Relaxed structures from a DFT study of P substituting for Si at the coincidence interface of Si-terminated CoSi2(111) with Ru(0001)

They can include metastable forms and reference structures, such as a clean host or a free molecule. Learned potentials proposed many of the starting structures, and made any amorphous part.

A periodic cell (Co35PRu52Si69), relaxed in r2SCAN with the first 34 atoms held:
157
Lattice="9.3964 3.255 0 -7.5171 6.51 0 5.6379 -1.085 23.7908" pbc="T T T"
Ru 3.912 2.855 18.976
Ru 2.38 4.944 18.976
Ru 4.955 5.226 18.976
Ru 8.289 0.727 19.127
Ru 1.214 2.445 19.085
Ru 6.659 3.095 19.085
Ru 12.126 3.571 19.127
Ru 7.745 5.472 19.127
Ru 3.374 7.486 19.085
Ru 5.478 0.576 19.239
Ru -0.377 4.727 19.239
Ru 6.146 7.722 19.239
Ru 9.387 3.257 19.702
Si 7.393 1.989 21.032
Si 11.482 2.164 21.032
Si -1.889 5.427 21.043
Si 9.285 5.617 21.032
Si 3.792 1.95 21.06
Si 1.656 5.5 21.06
Si 5.798 5.575 21.06
Co 3.749 4.342 21.362
Co 9.461 1.158 21.522
Co 7.531 4.242 21.522
Co 11.167 4.371 21.522
Co 5.596 1.034 21.928
Co -0.04 4.396 21.928
Co 5.69 7.596 21.928
Si 1.897 3.27 22.482
Si 5.603 3.274 22.482
Si 9.387 3.257 22.494
Si 3.747 6.482 22.482
Si 7.528 0.05 22.628
Si 13.093 3.25 22.628
Si 7.539 6.47 22.628
Si -1.889 5.428 0.128
Si 3.771 2.186 0.173
Si 1.87 5.403 0.174
Si 5.607 5.44 0.173
Si -0.012 2.173 0.365
Si -5.647 5.431 0.366
Si -0.008 8.682 0.366
Co -3.724 4.331 0.976
Co 3.749 4.341 0.964
Co -0.023 4.387 0.977
Co -1.921 7.564 0.977
Co 1.911 1.113 1.078
Co 7.464 4.365 1.078
Co 1.871 7.549 1.077
Si 5.596 3.233 1.789
Si -1.875 3.281 1.819
Si 1.864 3.295 1.788
Si 9.385 3.256 1.816
Si -3.754 6.485 1.817
Si -0.038 6.511 1.819
Si 3.783 6.495 1.788
Si -3.765 4.343 3.312
Si -0.01 4.346 3.311
Si 3.75 4.343 3.292
Si -1.891 7.597 3.312
Si 1.88 1.09 3.363
Si 7.502 4.353 3.363
Si 1.866 7.589 3.362
Co -1.894 3.271 4.115
Co 1.88 3.267 4.082
Co 5.615 3.261 4.084
Co 9.386 3.257 4.097
Co -3.755 6.51 4.114
Co -0.019 6.502 4.115
Co 3.752 6.498 4.082
Si -0.006 2.179 4.83
Si 7.498 2.17 4.83
Si 3.752 8.673 4.83
Si 3.752 2.175 4.887
Si -1.89 5.427 4.906
Si 1.87 5.421 4.886
Si 5.623 5.427 4.887
Si -1.931 3.274 6.403
Si 1.897 3.256 6.378
Si 5.616 3.283 6.379
Si 9.387 3.258 6.377
Si -3.734 6.542 6.402
Si 0 6.47 6.402
Si 3.735 6.491 6.377
Co 7.473 2.135 7.113
Co -0.025 2.22 7.114
Co 3.798 8.671 7.113
Co 3.78 2.205 7.228
Co -1.889 5.428 7.241
Co 1.883 5.383 7.227
Co 5.584 5.439 7.229
Si 1.857 1.099 7.829
Si 7.502 4.324 7.828
Si 1.886 7.6 7.828
Si 5.611 1.09 7.998
Si 0.001 4.354 7.996
Si 5.633 7.581 7.997
Si 3.749 4.341 8.079
Si 7.51 2.097 9.353
Si -0.077 2.208 9.353
P -1.889 5.428 9.413
Si 3.813 8.723 9.353
Si 3.752 2.192 9.52
Si 1.885 5.415 9.518
Si 5.61 5.423 9.519
Co 1.781 1.132 10.059
Co 7.511 4.244 10.058
Co 1.952 7.651 10.058
Co -0.137 4.487 10.448
Co 5.566 0.903 10.45
Co 5.817 7.635 10.45
Co 3.749 4.343 10.625
Si 5.817 3.107 10.927
Si 1.644 3.166 10.928
Si 9.385 3.256 10.943
Si 3.781 6.751 10.927
Si 3.453 0.05 11.01
Si 7.613 6.233 11.009
Si 0.18 6.742 11.009
Ru 1.358 0.953 12.744
Ru 7.875 3.968 12.743
Ru -1.89 5.429 12.693
Ru 2.01 8.104 12.743
Ru 4.133 1.211 12.924
Ru 6.723 1.447 12.874
Ru -0.246 3.214 12.873
Ru 0.845 5.572 12.923
Ru 6.267 6.242 12.923
Ru 4.767 8.363 12.874
Ru 2.54 3.461 13.008
Ru 5.115 3.737 13.007
Ru 3.588 5.828 13.008
Ru 2.738 0.246 14.917
Ru 1.122 2.445 14.938
Ru 6.705 3.013 14.938
Ru 9.386 3.256 14.863
Ru 7.799 5.513 14.918
Ru 0.71 7.263 14.918
Ru 3.421 7.565 14.938
Ru 5.51 0.459 14.955
Ru 3.922 2.708 15.028
Ru -0.493 4.759 14.956
Ru 2.249 5.008 15.028
Ru 5.076 5.306 15.028
Ru 6.232 7.808 14.955
Ru 9.507 1.72 17.042
Ru 2.413 3.372 16.968
Ru 5.256 3.671 16.968
Ru 7.993 3.921 17.041
Ru 10.656 4.131 17.042
Ru 3.576 5.985 16.968
Ru 4.071 1.121 17.054
Ru 6.794 1.427 17.077
Ru -0.299 3.163 17.077
Ru -1.889 5.428 17.138
Ru 0.797 5.674 17.053
Ru 6.375 6.234 17.053
Ru 4.75 8.438 17.078

A slab (Co35PRu52Si69), relaxed in r2SCAN with the first 34 atoms held:
157
Lattice="9.3964 3.255 0 -7.5171 6.51 0 0 0 34.78" pbc="T T F"
Ru 3.912 2.855 12.574
Ru 2.38 4.944 12.574
Ru 4.955 5.226 12.574
Ru -1.651 2.217 12.725
Ru 1.214 2.445 12.683
Ru 6.659 3.095 12.683
Ru -4.788 6.826 12.725
Ru 0.772 7.237 12.725
Ru 3.374 7.486 12.683
Ru -3.25 4.467 12.837
Ru -0.377 4.727 12.837
Ru -2.039 7.086 12.837
Ru 9.387 3.257 13.3
Si -0.111 2.362 14.631
Si -5.432 5.419 14.631
Si -1.889 5.427 14.641
Si -0.124 8.499 14.631
Si 3.792 1.951 14.658
Si 1.656 5.5 14.658
Si 5.798 5.575 14.658
Co 3.749 4.342 14.96
Co 1.771 1.116 15.12
Co 7.531 4.242 15.12
Co 1.944 7.668 15.12
Co -3.706 4.341 15.526
Co -0.04 4.396 15.526
Co -1.921 7.544 15.526
Si 1.897 3.27 16.08
Si 5.603 3.274 16.08
Si 9.387 3.257 16.092
Si 3.747 6.482 16.08
Si -1.857 3.215 16.226
Si -3.821 6.505 16.226
Si 0.011 6.56 16.226
Ru 1.298 0.908 6.506
Ru -3.038 2.942 6.519
Ru -0.306 3.17 6.521
Ru 2.449 3.412 6.505
Ru 5.206 3.676 6.505
Ru 7.95 3.931 6.505
Ru -4.63 5.183 6.521
Ru -1.886 5.425 6.524
Ru 0.841 5.671 6.518
Ru 3.6 5.932 6.505
Ru -3.463 7.665 6.518
Ru -0.721 7.922 6.52
Ru 2.006 8.181 6.505
Ru -1.592 2.255 8.54
Ru 1.123 2.482 8.518
Ru 3.912 2.736 8.514
Ru 6.674 2.993 8.518
Ru 9.388 3.256 8.534
Ru 2.28 5.003 8.515
Ru 5.059 5.282 8.515
Ru -4.779 6.754 8.54
Ru 0.709 7.266 8.54
Ru 3.455 7.546 8.519
Ru -3.184 4.534 8.563
Ru -0.466 4.749 8.563
Ru -2.012 6.995 8.562
Ru 2.43 3.393 10.542
Ru 5.231 3.674 10.543
Ru 3.588 5.96 10.543
Ru -3.04 2.961 10.634
Ru 0.824 5.664 10.635
Ru -3.448 7.659 10.634
Ru 1.266 0.893 10.66
Ru -0.296 3.168 10.681
Ru 7.978 3.916 10.662
Ru -4.642 5.178 10.682
Ru -1.888 5.428 10.723
Ru -0.728 7.937 10.682
Ru 2.003 8.217 10.661
Si 3.748 4.342 17.514
Si 1.846 1.097 17.562
Si 7.508 4.318 17.562
Si 1.888 7.611 17.562
Si -3.768 4.337 17.753
Si -0.008 4.346 17.753
Si -1.895 7.598 17.753
Co 1.915 3.242 18.367
Co 5.614 3.304 18.368
Co 9.385 3.256 18.36
Co 3.712 6.477 18.368
Co -1.885 3.209 18.472
Co -3.813 6.529 18.472
Co 0.027 6.539 18.473
Si 0.027 2.156 19.181
Si 3.765 2.192 19.203
Si -5.68 5.4 19.182
Si -1.89 5.426 19.208
Si 1.878 5.397 19.203
Si 5.599 5.431 19.204
Si -0.018 8.72 19.182
Si 1.877 3.25 20.704
Si 5.626 3.265 20.704
Si 9.385 3.255 20.694
Si 3.738 6.504 20.704
Si -1.891 3.252 20.761
Si -3.774 6.509 20.76
Si -0.011 6.512 20.761
Co 0 2.162 21.476
Co 3.754 2.174 21.495
Co -5.662 5.415 21.477
Co -1.892 5.424 21.495
Co 1.868 5.414 21.495
Co 5.616 5.428 21.496
Co -0.013 8.692 21.478
Si 1.87 1.077 22.246
Si 7.506 4.344 22.247
Si 1.859 7.591 22.247
Si -3.779 4.34 22.251
Si -0.013 4.33 22.252
Si 3.745 4.337 22.251
Si -1.888 7.597 22.252
Si -0.006 2.163 23.788
Si 3.751 2.166 23.797
Si -5.657 5.416 23.788
Si -1.893 5.421 23.788
Si 1.865 5.416 23.796
Si 5.622 5.423 23.797
Si -0.014 8.684 23.788
Co 1.873 1.075 24.549
Co 7.505 4.344 24.55
Co 1.858 7.586 24.55
Co -3.772 4.338 24.553
Co -0.015 4.333 24.553
Co 3.745 4.334 24.551
Co -1.889 7.588 24.554
Si -1.892 3.249 25.344
Si 1.87 3.241 25.335
Si 5.631 3.253 25.335
Si -3.77 6.504 25.343
Si -0.012 6.502 25.345
Si 3.74 6.503 25.334
Si 1.867 9.758 25.331
Si -3.783 4.328 26.832
Si -0.002 4.326 26.832
Si -1.891 7.602 26.833
Si 1.886 1.067 26.858
Si 3.746 4.334 26.856
Si 7.504 4.357 26.859
Si 1.846 7.577 26.859
Co 1.861 3.248 27.623
Co 5.627 3.242 27.623
Co -1.893 3.298 27.641
Co -3.728 6.478 27.64
Co -0.056 6.476 27.642
Co 3.75 6.507 27.623
Co 1.866 9.757 27.612
Si -0.017 2.155 28.266
Si 3.74 2.162 28.273
Si -5.657 5.425 28.266
P -1.893 5.419 28.288
Si 1.868 5.424 28.273
Si 5.628 5.414 28.274
Si -0.005 8.674 28.267

A slab (Co35PRu52Si69), relaxed in r2SCAN with the first 34 atoms held:
157
Lattice="9.3964 3.255 0 -7.5171 6.51 0 0 0 34.78" pbc="T T F"
Ru 3.912 2.855 12.574
Ru 2.38 4.944 12.574
Ru 4.955 5.226 12.574
Ru -1.651 2.217 12.725
Ru 1.214 2.445 12.683
Ru 6.659 3.095 12.683
Ru -4.788 6.826 12.725
Ru 0.772 7.237 12.725
Ru 3.374 7.486 12.683
Ru -3.25 4.467 12.837
Ru -0.377 4.727 12.837
Ru -2.039 7.086 12.837
Ru 9.387 3.257 13.3
Si -0.111 2.362 14.631
Si -5.432 5.419 14.631
Si -1.889 5.427 14.641
Si -0.124 8.499 14.631
Si 3.792 1.951 14.658
Si 1.656 5.5 14.658
Si 5.798 5.575 14.658
Co 3.749 4.342 14.96
Co 1.771 1.116 15.12
Co 7.531 4.242 15.12
Co 1.944 7.668 15.12
Co -3.706 4.341 15.526
Co -0.04 4.396 15.526
Co -1.921 7.544 15.526
Si 1.897 3.27 16.08
Si 5.603 3.274 16.08
Si 9.387 3.257 16.092
Si 3.747 6.482 16.08
Si -1.857 3.215 16.226
Si -3.821 6.505 16.226
Si 0.011 6.56 16.226
P 9.387 3.254 4.974
Ru 1.421 0.996 6.448
Ru 7.807 3.997 6.446
Ru 2.022 8.027 6.447
Ru -3.046 2.929 6.515
Ru -0.312 3.215 6.516
Ru 2.422 3.405 6.499
Ru 5.229 3.655 6.497
Ru -4.59 5.167 6.516
Ru -1.888 5.424 6.527
Ru 0.854 5.669 6.515
Ru 3.6 5.961 6.5
Ru -3.47 7.674 6.515
Ru -0.761 7.898 6.516
Ru -1.59 2.263 8.54
Ru 1.109 2.486 8.512
Ru 3.906 2.741 8.514
Ru 6.677 2.98 8.513
Ru 9.387 3.255 8.546
Ru 2.284 5.004 8.516
Ru 5.058 5.274 8.514
Ru -4.774 6.747 8.54
Ru 0.7 7.265 8.54
Ru 3.466 7.558 8.514
Ru -3.183 4.534 8.563
Ru -0.469 4.751 8.564
Ru -2.012 6.991 8.562
Ru 2.427 3.394 10.539
Ru 5.231 3.671 10.54
Ru 3.59 5.962 10.54
Ru -3.041 2.959 10.633
Ru 0.825 5.666 10.633
Ru -3.45 7.66 10.633
Ru 1.266 0.895 10.656
Ru -0.298 3.17 10.695
Ru 7.976 3.916 10.657
Ru -4.64 5.179 10.697
Ru -1.889 5.428 10.731
Ru -0.729 7.935 10.697
Ru 2.003 8.215 10.656
Si 3.748 4.341 17.514
Si 1.845 1.096 17.561
Si 7.509 4.316 17.561
Si 1.89 7.611 17.561
Si -3.77 4.336 17.753
Si -0.007 4.344 17.753
Si -1.895 7.597 17.753
Co 1.915 3.24 18.369
Co 5.615 3.303 18.369
Co 9.385 3.255 18.363
Co 3.712 6.476 18.369
Co -1.885 3.206 18.47
Co -3.816 6.529 18.471
Co 0.029 6.539 18.471
Si 0.025 2.154 19.186
Si 3.765 2.19 19.206
Si -5.68 5.399 19.187
Si -1.891 5.424 19.206
Si 1.878 5.396 19.206
Si 5.599 5.429 19.207
Si -0.018 8.718 19.187
Si 1.876 3.248 20.705
Si 5.627 3.262 20.705
Si 9.385 3.252 20.696
Si 3.739 6.503 20.705
Si -1.888 3.247 20.756
Si -3.775 6.508 20.756
Si -0.009 6.512 20.756
Co 0.001 2.159 21.485
Co 3.754 2.173 21.5
Co -5.663 5.414 21.485
Co -1.891 5.421 21.486
Co 1.869 5.413 21.499
Co 5.618 5.424 21.5
Co -0.012 8.692 21.485
Si -3.776 4.338 22.242
Si -0.012 4.33 22.242
Si -1.887 7.593 22.242
Si 1.872 1.075 22.253
Si 3.746 4.336 22.258
Si 7.507 4.342 22.255
Si 1.86 7.589 22.254
Si -0.001 2.156 23.794
Si 3.749 2.169 23.798
Si -5.66 5.414 23.795
Si -1.891 5.419 23.775
Si 1.873 5.415 23.798
Si 5.622 5.415 23.799
Si -0.01 8.687 23.795
Co -3.772 4.331 24.54
Co -0.01 4.331 24.538
Co -1.889 7.59 24.539
Co 1.881 1.071 24.567
Co 3.747 4.332 24.567
Co 7.506 4.347 24.569
Co 1.856 7.58 24.567
Si 1.864 3.242 25.334
Si 5.633 3.245 25.334
Si -1.888 3.262 25.328
Si -3.756 6.493 25.326
Si -0.025 6.494 25.326
Si 3.745 6.507 25.334
Si 1.869 9.756 25.319
Si -3.782 4.324 26.828
Si -0.001 4.325 26.827
Si -1.891 7.601 26.828
Si 1.909 1.048 26.871
Si 3.747 4.331 26.863
Si 7.508 4.381 26.872
Si 1.822 7.563 26.871
Co 1.871 3.233 27.622
Co -1.888 3.301 27.605
Co 5.634 3.255 27.623
Co -3.723 6.471 27.602
Co -0.061 6.473 27.602
Co 3.735 6.503 27.622
Co 1.867 9.754 27.594
Si -0.004 2.136 28.231
Si 3.747 2.167 28.246
Si -5.671 5.421 28.229
Si 1.873 5.411 28.246
Si 5.62 5.412 28.248
Si 0.004 8.685 28.23

A slab (Co35PRu52Si69), relaxed in r2SCAN with the first 34 atoms held:
157
Lattice="9.3964 3.255 0 -7.5171 6.51 0 0 0 34.78" pbc="T T F"
Ru 3.912 2.855 12.574
Ru 2.38 4.944 12.574
Ru 4.955 5.226 12.574
Ru -1.651 2.217 12.725
Ru 1.214 2.445 12.683
Ru 6.659 3.095 12.683
Ru -4.788 6.826 12.725
Ru 0.772 7.237 12.725
Ru 3.374 7.486 12.683
Ru -3.25 4.467 12.837
Ru -0.377 4.727 12.837
Ru -2.039 7.086 12.837
Ru 9.387 3.257 13.3
Si -0.111 2.362 14.631
Si -5.432 5.419 14.631
Si -1.889 5.427 14.641
Si -0.124 8.499 14.631
Si 3.792 1.951 14.658
Si 1.656 5.5 14.658
Si 5.798 5.575 14.658
Co 3.749 4.342 14.96
Co 1.771 1.116 15.12
Co 7.531 4.242 15.12
Co 1.944 7.668 15.12
Co -3.706 4.341 15.526
Co -0.04 4.396 15.526
Co -1.921 7.544 15.526
Si 1.897 3.27 16.08
Si 5.603 3.274 16.08
Si 9.387 3.257 16.092
Si 3.747 6.482 16.08
Si -1.857 3.215 16.226
Si -3.821 6.505 16.226
Si 0.011 6.56 16.226
Ru 1.298 0.908 6.505
Ru -3.039 2.942 6.517
Ru -0.306 3.17 6.52
Ru 2.449 3.412 6.504
Ru 5.206 3.676 6.503
Ru 7.95 3.931 6.504
Ru -4.63 5.183 6.52
Ru -1.886 5.424 6.523
Ru 0.841 5.671 6.517
Ru 3.6 5.933 6.504
Ru -3.463 7.665 6.517
Ru -0.722 7.922 6.518
Ru 2.006 8.181 6.504
Ru -1.592 2.255 8.539
Ru 1.123 2.482 8.517
Ru 3.912 2.736 8.513
Ru 6.674 2.993 8.517
Ru 9.387 3.256 8.533
Ru 2.28 5.003 8.514
Ru 5.059 5.282 8.514
Ru -4.779 6.754 8.539
Ru 0.709 7.266 8.539
Ru 3.455 7.546 8.518
Ru -3.184 4.534 8.562
Ru -0.466 4.75 8.562
Ru -2.012 6.995 8.561
Ru 2.43 3.394 10.542
Ru 5.231 3.674 10.542
Ru 3.588 5.96 10.542
Ru -3.04 2.961 10.634
Ru 0.824 5.664 10.635
Ru -3.448 7.659 10.634
Ru 1.266 0.893 10.66
Ru -0.296 3.168 10.681
Ru 7.978 3.916 10.661
Ru -4.642 5.178 10.681
Ru -1.888 5.428 10.723
Ru -0.728 7.937 10.682
Ru 2.003 8.217 10.661
Si 3.75 4.343 17.513
Si 1.849 1.097 17.562
Si 7.51 4.32 17.563
Si 1.89 7.612 17.562
Si -3.765 4.34 17.752
Si -0.005 4.347 17.752
Si -1.892 7.599 17.753
Co 1.919 3.243 18.366
Co 5.617 3.305 18.368
Co 9.386 3.258 18.359
Co 3.715 6.479 18.365
Co -1.881 3.213 18.473
Co -3.809 6.531 18.474
Co 0.029 6.54 18.474
Si 0.03 2.158 19.179
Si 3.77 2.193 19.206
Si -5.677 5.403 19.178
Si -1.887 5.428 19.215
Si 1.882 5.399 19.2
Si 5.603 5.433 19.201
Si -0.016 8.721 19.183
Si 1.885 3.252 20.703
Si 5.632 3.268 20.705
Si 9.388 3.257 20.693
Si 3.744 6.508 20.7
Si -1.885 3.26 20.76
Si -3.765 6.515 20.762
Si -0.006 6.516 20.762
Co 0.005 2.166 21.472
Co 3.764 2.178 21.501
Co -5.656 5.421 21.472
Co -1.886 5.431 21.508
Co 1.875 5.417 21.491
Co 5.622 5.432 21.492
Co -0.01 8.694 21.482
Si 1.876 1.082 22.238
Si -3.775 4.344 22.248
Si -0.004 4.334 22.247
Si 3.752 4.343 22.248
Si 7.512 4.349 22.239
Si 1.867 7.594 22.241
Si -1.881 7.602 22.277
Si 0 2.169 23.783
Si 3.763 2.172 23.799
Si -5.649 5.424 23.78
Si -1.887 5.431 23.801
Si 1.875 5.42 23.793
Si 5.633 5.431 23.793
Si -0.007 8.683 23.787
Co 1.882 1.087 24.538
Co -3.767 4.344 24.549
Co -0.011 4.337 24.546
Co 3.755 4.342 24.548
Co 7.516 4.341 24.538
Co 1.871 7.593 24.543
Co -1.878 7.597 24.602
Si 0.004 0.001 25.323
Si -1.887 3.249 25.337
Si 1.871 3.256 25.33
Si 5.637 3.279 25.317
Si -3.778 6.498 25.323
Si 0.016 6.495 25.325
Si 3.752 6.511 25.332
Si 1.897 1.098 26.845
Si 7.515 4.319 26.845
Si -0.026 4.35 26.849
P -1.882 7.595 26.822
Si 1.868 7.598 26.849
Si -3.756 4.345 26.852
Si 3.756 4.335 26.855
Co -1.893 3.225 27.623
Co 5.634 3.187 27.601
Co 1.858 3.275 27.614
Co -7.491 6.515 27.608
Co -3.701 6.542 27.608
Co -0.063 6.544 27.61
Co 3.754 6.51 27.612
Si -0.003 2.168 28.267
Si 3.707 2.197 28.318
Si -5.606 5.44 28.255
Si -1.883 5.366 28.323
Si 1.844 5.449 28.256
Si 5.628 5.387 28.257
Si 0.047 8.71 28.316
